Relaxed surfaces of RhPtP4 (P21/c)

Miller indices refer to the conventional cell with roughly a = 5.7 Å, b = 5.7 Å, c = 5.7 Å, beta = 90.1°. A slab's termination, or an adsorbate's site, needn't be the most stable one. Unless it was free, the lattice is the bulk crystal's, which may come from another functional.

A (001) slab with H added as an adsorbate (1 H, 16 P, 4 Pt and 4 Rh atoms), relaxed in RPBE with the first 16 atoms held:
25
Lattice="5.7521 0 0 0 5.7584 0 0 0 24.2687" pbc="T T F"
P 2.192 3.646 5.987
P 5.051 5.137 6.612
Rh 2.916 0.03 6.723
Pt 0.051 2.97 6.745
P 0.79 0.781 7.141
P 3.497 2.311 7.173
P 0.652 3.552 8.948
P 3.476 5.146 8.877
Rh 5.712 5.75 9.387
Pt 2.878 2.891 9.481
P 5.107 2.202 10.043
P 2.188 0.651 10.138
P 5.064 5.148 11.631
P 2.231 3.597 11.725
Pt 0.002 2.908 12.288
Rh 2.835 0.05 12.381
P 0.623 0.637 12.926
P 3.507 2.252 12.863
P 0.668 3.59 14.549
P 3.567 5.186 14.618
Rh 0.041 0.035 15.089
Pt 2.9 2.903 15.074
P 2.167 0.737 15.664
P 5.088 2.218 15.656
H 5.31 2.565 17.029

A (001) slab (16 P, 4 Pt and 4 Rh atoms), relaxed in RPBE with the first 16 atoms held:
24
Lattice="5.7521 0 0 0 5.7584 0 0 0 24.2687" pbc="T T F"
P 2.192 3.646 5.987
P 5.051 5.137 6.612
Rh 2.916 0.03 6.723
Pt 0.051 2.97 6.745
P 0.79 0.781 7.141
P 3.497 2.311 7.173
P 0.652 3.552 8.948
P 3.476 5.146 8.877
Rh 5.712 5.75 9.387
Pt 2.878 2.891 9.481
P 5.107 2.202 10.043
P 2.188 0.651 10.138
P 5.064 5.148 11.631
P 2.231 3.597 11.725
Pt 0.002 2.908 12.288
Rh 2.835 0.05 12.381
P 3.528 2.248 12.823
P 0.598 0.654 12.895
P 0.617 3.486 14.599
P 3.663 5.02 14.63
Rh 0.036 0.012 15.048
Pt 2.925 2.83 15.026
P 2.172 0.663 15.165
P 5.064 2.155 15.79

A (001) slab with S added as an adsorbate (16 P, 4 Pt, 4 Rh and 1 S atoms), relaxed in RPBE with the first 16 atoms held:
25
Lattice="5.7521 0 0 0 5.7584 0 0 0 24.2687" pbc="T T F"
P 2.192 3.646 5.987
P 5.051 5.137 6.612
Rh 2.916 0.03 6.723
Pt 0.051 2.97 6.745
P 0.79 0.781 7.141
P 3.497 2.311 7.173
P 0.652 3.552 8.948
P 3.476 5.146 8.877
Rh 5.712 5.75 9.387
Pt 2.878 2.891 9.481
P 5.107 2.202 10.043
P 2.188 0.651 10.138
P 5.064 5.148 11.631
P 2.231 3.597 11.725
Pt 0.002 2.908 12.288
Rh 2.835 0.05 12.381
P 3.52 2.26 12.833
P 0.609 0.672 12.878
P 0.672 3.575 14.586
P 3.672 5.037 14.596
Pt 2.943 2.853 15.028
Rh 0.045 0.03 15.066
P 2.189 0.681 15.124
P 5.083 2.186 15.682
S 4.292 2.86 17.431
